Relaxed structures from a DFT study of a regular C-C bond near the interface of SiO2 on the polar faces of 4H-SiC (model 4)

They can include metastable forms and reference structures, such as a clean host or a free molecule. Learned potentials proposed many of the starting structures, and made any amorphous part.

A periodic cell (C184H16O124Si236), relaxed in HSE06:
560
Lattice="10.6704 11.089 0 -11.524 11.089 0 -0.2095 -0.4619 25.8273" pbc="T T T"
C -0.882 9.211 0.566
C -1.309 20.3 0.566
C 0.76 3.33 0.729
C -2.214 4.123 0.662
C -3.923 9.961 0.681
C 7.174 9.961 0.681
C -9.88 11.481 0.733
C 1.217 11.481 0.733
C -1.787 12.212 0.735
C 9.31 12.212 0.735
C -4.815 13.007 0.704
C 6.282 13.007 0.704
C 0.334 14.419 0.729
C -2.641 15.212 0.662
C 2.945 5.533 0.797
C -0.042 6.281 0.78
C -3.051 7.03 0.809
C -6.028 7.736 0.846
C 5.069 7.736 0.846
C -8.913 8.562 0.778
C 2.184 8.562 0.778
C -6.917 10.664 0.764
C 4.18 10.664 0.764
C -7.755 13.662 0.85
C 3.342 13.662 0.85
C -5.602 15.802 0.823
C 5.495 15.803 0.823
C 2.518 16.622 0.797
C -0.468 17.37 0.78
C -3.477 18.119 0.809
Si 1.681 6.79 1.325
Si -1.327 7.521 1.327
Si 0.804 9.745 1.327
Si -2.179 10.457 1.266
Si 8.918 10.457 1.266
Si -5.207 11.239 1.27
Si 5.89 11.239 1.269
Si -3.075 13.462 1.312
Si 8.022 13.462 1.312
Si 1.254 17.879 1.325
Si -1.754 18.61 1.327
Si 0.377 20.833 1.327
Si 0.349 1.608 1.362
Si 2.478 3.817 1.373
Si -0.505 4.571 1.357
Si -3.472 5.304 1.393
Si 4.645 6.004 1.38
Si -4.327 8.24 1.397
Si 6.771 8.24 1.397
Si -8.176 11.929 1.395
Si 2.921 11.929 1.395
Si -0.078 12.697 1.362
Si 2.051 14.906 1.373
Si -0.931 15.66 1.357
Si -3.898 16.393 1.392
Si 4.218 17.093 1.38
Si -7.256 8.97 1.535
Si 3.841 8.97 1.535
Si -6.079 14.146 1.536
Si 5.018 14.146 1.535
C 0.364 1.599 3.248
C -0.494 4.559 3.249
C 1.664 6.791 3.235
C -1.331 7.525 3.231
C 0.796 9.725 3.228
C -2.185 10.46 3.19
C 8.912 10.46 3.19
C -5.172 11.217 3.206
C 5.925 11.217 3.205
C -0.063 12.688 3.248
C -3.053 13.439 3.223
C 8.045 13.439 3.223
C -0.921 15.648 3.249
C 1.237 17.88 3.235
C -1.758 18.614 3.231
C 0.369 20.814 3.228
C 2.491 3.813 3.27
C -3.472 5.294 3.278
C 4.657 6.017 3.279
C -4.32 8.257 3.279
C 6.777 8.257 3.279
C -8.168 11.935 3.281
C 2.929 11.935 3.281
C 2.064 14.902 3.27
C -3.898 16.383 3.278
C 4.231 17.106 3.279
C -7.286 8.986 3.366
C 3.811 8.986 3.366
C -6.046 14.149 3.366
C 5.052 14.149 3.366
Si -1.773 12.192 3.848
Si 9.324 12.192 3.848
Si 0.783 3.325 3.879
Si -2.192 4.061 3.884
Si 2.934 5.542 3.875
Si -0.051 6.292 3.858
Si -3.034 7.025 3.883
Si -6.009 7.742 3.925
Si 5.088 7.742 3.925
Si 2.077 8.499 3.895
Si -0.912 9.239 3.859
Si -3.892 9.986 3.857
Si 7.205 9.986 3.857
Si -6.865 10.727 3.905
Si 4.232 10.727 3.905
Si -9.881 11.451 3.877
Si 1.216 11.451 3.877
Si -4.741 12.921 3.895
Si 6.356 12.921 3.895
Si -7.764 13.662 3.922
Si 3.333 13.662 3.922
Si 0.357 14.414 3.879
Si -2.619 15.15 3.884
Si -5.597 15.887 3.923
Si 5.5 15.887 3.923
Si 2.507 16.631 3.875
Si -0.478 17.381 3.858
Si -3.46 18.114 3.883
Si 1.65 19.588 3.895
Si -1.339 20.328 3.859
C -0.056 6.283 5.749
C -1.771 12.191 5.747
C 9.326 12.191 5.747
C -0.483 17.372 5.749
C 0.787 3.32 5.762
C -2.189 4.055 5.769
C 2.932 5.542 5.76
C -3.039 7.019 5.769
C -6.02 7.753 5.795
C 5.077 7.753 5.795
C 2.073 8.502 5.774
C -0.913 9.243 5.75
C -3.894 9.985 5.754
C 7.203 9.985 5.754
C -6.871 10.724 5.784
C 4.226 10.724 5.784
C -9.877 11.453 5.763
C 1.22 11.453 5.763
C -4.741 12.925 5.782
C 6.356 12.925 5.782
C -7.747 13.666 5.793
C 3.351 13.666 5.792
C 0.361 14.409 5.762
C -2.616 15.144 5.769
C -5.595 15.887 5.794
C 5.502 15.887 5.794
C 2.506 16.631 5.76
C -3.466 18.108 5.769
C 1.647 19.591 5.774
C -1.339 20.332 5.75
Si 2.068 2.094 6.399
Si -0.914 2.822 6.401
Si 1.222 5.046 6.38
Si -1.761 5.782 6.39
Si -4.746 6.522 6.415
Si 3.36 7.265 6.397
Si 0.365 8.008 6.39
Si -2.618 8.749 6.388
Si 8.479 8.749 6.388
Si -5.594 9.487 6.411
Si 5.503 9.487 6.411
Si -8.586 10.229 6.397
Si 2.511 10.229 6.396
Si -0.489 10.966 6.387
Si 10.608 10.966 6.387
Si -3.466 11.697 6.409
Si 7.631 11.697 6.409
Si -6.45 12.44 6.418
Si 4.647 12.44 6.418
Si 1.641 13.183 6.399
Si -1.34 13.911 6.401
Si -4.316 14.651 6.415
Si 6.781 14.651 6.415
Si -7.311 15.396 6.396
Si 3.786 15.396 6.396
Si 0.795 16.135 6.379
Si -2.188 16.871 6.39
Si -5.173 17.611 6.415
Si 2.934 18.354 6.397
Si -0.062 19.097 6.39
C -0.058 -0.116 8.279
C 2.074 2.103 8.282
C -0.911 2.82 8.303
C -3.887 3.562 8.31
C 1.224 5.045 8.262
C -1.766 5.779 8.279
C -4.758 6.522 8.296
C 6.339 6.522 8.296
C -7.737 7.263 8.281
C 3.361 7.263 8.281
C 0.365 8.009 8.282
C -2.622 8.748 8.28
C 8.475 8.748 8.28
C -5.595 9.487 8.309
C 5.502 9.487 8.309
C -8.584 10.229 8.285
C 2.513 10.229 8.285
C -0.484 10.973 8.279
C -3.468 11.698 8.305
C 7.63 11.698 8.305
C -6.447 12.435 8.31
C 4.65 12.435 8.31
C 1.647 13.192 8.282
C -1.338 13.909 8.303
C -4.314 14.651 8.31
C -7.305 15.39 8.273
C 3.792 15.39 8.273
C 0.797 16.134 8.262
C -2.193 16.868 8.279
C -0.062 19.098 8.282
Si -1.342 1.095 8.94
Si 0.794 3.334 8.916
Si -2.178 4.059 8.935
Si -5.179 4.791 8.911
Si 2.936 5.527 8.88
Si -0.055 6.27 8.884
Si -3.053 7.015 8.891
Si -6.035 7.762 8.92
Si 5.062 7.762 8.92
Si -9.014 8.5 8.893
Si 2.083 8.5 8.893
Si -0.916 9.252 8.894
Si -3.887 9.979 8.938
Si 7.21 9.979 8.938
Si -6.881 10.71 8.94
Si 4.216 10.71 8.94
Si -9.867 11.47 8.892
Si 1.23 11.47 8.892
Si -1.769 12.184 8.94
Si -4.743 12.93 8.943
Si 6.354 12.93 8.943
Si -7.736 13.67 8.896
Si 3.362 13.67 8.896
Si 0.367 14.423 8.916
Si -2.605 15.148 8.935
Si -5.606 15.88 8.911
Si 2.509 16.616 8.879
Si -0.482 17.359 8.884
Si -3.479 18.104 8.891
Si -1.343 20.341 8.894
C 2.939 5.512 10.744
C 2.513 16.601 10.744
C -1.349 1.091 10.845
C 0.793 3.341 10.811
C -2.173 4.064 10.838
C -5.186 4.784 10.793
C -0.05 6.269 10.755
C -3.059 7.014 10.758
C -6.04 7.764 10.813
C 5.057 7.764 10.813
C -9.014 8.496 10.768
C 2.083 8.496 10.768
C -0.912 9.258 10.771
C -3.886 9.981 10.839
C 7.211 9.981 10.839
C -6.883 10.704 10.845
C 4.214 10.704 10.845
C -9.86 11.482 10.76
C 1.237 11.482 10.76
C -1.776 12.18 10.845
C -4.742 12.932 10.838
C 6.355 12.932 10.838
C -7.731 13.664 10.764
C 3.366 13.664 10.764
C 0.366 14.43 10.811
C -2.6 15.153 10.838
C -5.613 15.873 10.793
C -0.477 17.358 10.755
C -3.486 18.102 10.758
C -1.338 20.347 10.771
Si 1.668 6.749 11.346
Si -1.335 7.513 11.321
Si 1.241 17.838 11.347
Si -1.761 18.602 11.321
Si 0.368 1.607 11.407
Si 2.525 3.786 11.41
Si -3.483 5.288 11.411
Si -6.471 6.026 11.39
Si 4.626 6.026 11.39
Si -4.321 8.252 11.427
Si 6.776 8.252 11.427
Si -10.286 9.756 11.352
Si 0.811 9.756 11.352
Si -8.156 11.97 11.43
Si 2.941 11.97 11.43
Si -0.058 12.696 11.407
Si -6.053 14.147 11.441
Si 5.044 14.147 11.441
Si 2.098 14.875 11.41
Si -3.91 16.377 11.411
Si -2.611 2.345 11.488
Si -0.469 4.584 11.493
Si -7.336 8.975 11.48
Si 3.761 8.975 11.48
Si -2.182 10.446 11.517
Si 8.915 10.446 11.517
Si -5.171 11.208 11.479
Si 5.927 11.209 11.479
Si -3.038 13.434 11.488
Si -0.895 15.673 11.492
C -1.342 7.511 13.135
C -1.769 18.6 13.135
C 1.705 6.694 13.185
C -10.244 9.806 13.192
C 0.853 9.806 13.192
C 1.278 17.783 13.185
C 0.353 1.613 13.262
C 2.644 3.661 13.31
C -3.523 5.275 13.291
C -6.492 6.029 13.259
C 4.605 6.029 13.259
C -4.315 8.244 13.316
C 6.782 8.244 13.316
C -8.117 12.127 13.346
C 2.98 12.127 13.346
C -0.074 12.702 13.262
C 2.217 14.75 13.31
C -3.95 16.364 13.291
C -2.629 2.359 13.409
C -5.173 11.211 13.377
C 5.925 11.211 13.377
C -3.056 13.448 13.41
C -6.215 14.099 13.356
C 4.883 14.099 13.356
C -0.439 4.611 13.494
C -7.361 8.975 13.452
C 3.736 8.975 13.452
C -2.173 10.412 13.542
C 8.924 10.412 13.542
C -0.865 15.7 13.494
Si -2.992 7.014 13.811
C -7.742 13.664 13.77
C 3.355 13.664 13.77
Si -3.419 18.103 13.811
Si -5.278 4.774 13.883
Si 2.938 5.458 13.865
Si 0.008 6.481 13.921
Si -6.006 7.707 13.921
Si 5.091 7.707 13.921
Si 1.905 8.425 13.913
Si -0.741 9.105 13.927
Si -9.851 11.514 13.86
Si 1.246 11.513 13.859
Si -5.705 15.863 13.883
Si 2.511 16.546 13.865
Si -0.418 17.57 13.921
Si 1.478 19.514 13.913
Si -1.167 20.194 13.927
Si -1.313 1.107 13.994
Si 0.867 3.284 13.954
Si -2.225 4.116 14.012
Si -6.907 10.756 13.965
Si 4.19 10.756 13.965
Si -1.74 12.196 13.994
Si -4.791 12.951 14.003
Si 6.307 12.951 14.003
Si 0.44 14.373 13.954
Si -2.652 15.205 14.012
Si -3.96 9.937 14.059
Si 7.137 9.936 14.059
H -7.76 13.679 14.861
H 3.337 13.679 14.861
C 0.389 8.014 15.132
C -0.038 19.103 15.132
O -2.655 6.978 15.421
O -3.081 18.067 15.421
O -5.441 4.896 15.51
O 2.812 5.429 15.496
O -5.731 7.497 15.534
O 5.366 7.497 15.534
O -10.025 11.536 15.506
O 1.072 11.536 15.506
O -5.868 15.984 15.51
O 2.385 16.518 15.496
O -1.038 1.209 15.624
O 0.887 3.017 15.596
O -2.481 4.355 15.636
O -6.856 10.669 15.607
O 4.242 10.668 15.607
O -1.465 12.298 15.624
O -4.602 13.009 15.632
O 6.495 13.009 15.633
O 0.46 14.105 15.596
O -2.908 15.444 15.636
O -4.347 9.856 15.683
O 6.75 9.856 15.684
Si 0.471 1.537 16.163
H 0.392 8.072 16.213
Si 0.044 12.626 16.163
H -0.034 19.161 16.213
Si -2.639 5.748 16.478
Si -5.49 6.2 16.489
Si 5.607 6.2 16.489
Si -3.066 16.837 16.478
Si -5.661 10.207 16.607
Si 5.436 10.206 16.607
Si 2.894 5.49 17.104
Si 2.468 16.578 17.104
Si -4.811 12.931 17.229
Si 6.287 12.93 17.229
O -4.055 6.021 17.275
O -4.482 17.11 17.275
O -1.318 5.748 17.396
O -1.745 16.837 17.396
O 1.441 6.092 17.523
O -6.795 6.259 17.453
O 4.301 6.259 17.453
O 1.015 17.18 17.524
O -5.282 11.439 17.565
O 5.815 11.439 17.566
O -6.015 13.943 17.569
O 5.083 13.943 17.569
O 0.565 1.455 17.75
O -6.249 9.199 17.756
O 4.848 9.198 17.756
O 0.138 12.544 17.751
O 3.193 4.108 17.891
O 2.767 15.197 17.891
Si -0.024 6.212 18.225
O -3.527 13.11 18.212
O 7.571 13.109 18.212
Si -0.451 17.3 18.225
O -0.346 7.768 18.558
Si -7.06 14.52 18.647
Si 4.038 14.519 18.647
O -0.773 18.857 18.558
O -0.598 10.384 19.128
O -1.025 21.473 19.128
Si 0.236 0.876 19.216
Si -0.191 11.964 19.216
Si -6.529 9.618 19.311
Si 4.568 9.617 19.311
O 0.042 5.251 19.546
O -7.593 10.826 19.477
O 3.504 10.825 19.478
O -7.777 13.377 19.485
O 3.321 13.376 19.485
O -0.385 16.339 19.546
Si -0.024 8.954 19.608
Si -0.451 20.043 19.608
O -6.129 15.399 19.664
O 4.969 15.398 19.664
O -0.993 1.766 19.799
O -9.523 9.006 19.755
O 1.575 9.006 19.755
O -1.42 12.855 19.799
Si -3.039 13.05 19.772
Si 8.059 13.05 19.772
O -5.148 9.98 20.01
O 5.95 9.979 20.01
O -9.942 12.035 20.114
O 1.156 12.035 20.114
O 2.242 6.468 20.235
O -7.083 8.362 20.179
O 4.014 8.361 20.179
Si -8.324 12.067 20.198
Si 2.774 12.066 20.198
O 1.815 17.556 20.235
O -3.183 3.368 20.381
O -3.611 14.457 20.382
Si -8.579 8.02 20.619
Si 2.518 8.021 20.619
O -3.587 11.844 20.722
O 7.51 11.843 20.722
Si 1.072 5.462 20.758
Si -5.086 14.982 20.846
Si 6.012 14.981 20.846
Si 0.645 16.55 20.758
O -2.851 9.28 20.951
O 8.246 9.28 20.952
O -0.535 8.492 21.073
Si -4.046 10.34 21.09
Si 7.051 10.34 21.09
O -0.961 19.581 21.073
O 1.785 4.161 21.41
O 1.358 15.249 21.411
O -5.727 13.702 21.591
O 5.372 13.701 21.59
O -2.524 6.758 21.741
O -2.951 17.847 21.741
Si -1.946 8.267 21.805
O -7.884 12.192 21.764
O 3.213 12.192 21.764
Si -2.372 19.356 21.805
O -4.546 5.147 21.857
O -4.973 16.236 21.858
O 0.379 6.188 22.027
O -0.048 17.276 22.027
O -8.96 8.209 22.198
O 2.137 8.21 22.198
Si -6.956 13.272 22.52
Si 4.142 13.272 22.52
O -4.561 10.066 22.608
O 6.536 10.067 22.608
Si -3.614 6.108 22.752
Si -4.04 17.197 22.752
Si 2.429 4.375 22.901
O -7.743 14.622 22.939
O 3.357 14.624 22.936
Si 2.003 15.463 22.901
Si 1.377 7.027 23.02
Si 0.95 18.115 23.021
O 2.59 5.952 23.301
O 2.163 17.041 23.302
O -4.469 7.378 23.379
O 6.629 7.378 23.379
O -1.898 8.573 23.408
O -2.325 19.662 23.408
Si -4.859 8.944 23.744
Si 6.238 8.944 23.744
O -2.878 5.174 23.897
O -6.326 12.663 23.892
O 4.772 12.664 23.891
O -3.304 16.263 23.897
O -6.463 9.033 23.976
O 4.634 9.033 23.976
O 0.979 1.428 24.137
O -0.978 3.268 24.115
O 1.477 3.914 24.095
O -0.014 10.061 24.097
O 0.548 12.516 24.137
O -3.872 13.641 24.075
O 7.227 13.641 24.075
O -1.405 14.359 24.115
O 1.054 14.999 24.095
O -0.441 21.151 24.097
O 0.334 7.472 24.176
O -8.556 10.746 24.172
O 2.541 10.747 24.173
O -0.092 18.561 24.176
Si -0.718 8.682 24.525
Si -1.145 19.771 24.525
Si -2.45 3.739 24.596
Si -2.877 14.827 24.595
Si 0.468 2.848 24.71
Si -10.053 11.096 24.706
Si 1.044 11.095 24.707
Si 0.041 13.937 24.71
Si -7.634 9.625 24.904
Si 3.462 9.626 24.904
Si -5.257 13.375 24.88
Si 5.841 13.375 24.88
O -4.068 9.45 25.067
O 7.029 9.45 25.067
O -8.647 8.335 25.237
O 2.45 8.335 25.236
O -5.78 14.929 25.25
O 5.318 14.93 25.25
H 2.767 5.08 25.535
H -0.251 5.808 25.514
H -3.299 6.561 25.547
H -1.987 11.764 25.464
H 9.111 11.764 25.464
H 2.34 16.168 25.535
H -0.678 16.897 25.514
H -3.726 17.65 25.546
H -6.299 7.284 25.581
H 4.799 7.284 25.582
H -7.895 13.21 25.585
H 3.202 13.21 25.585
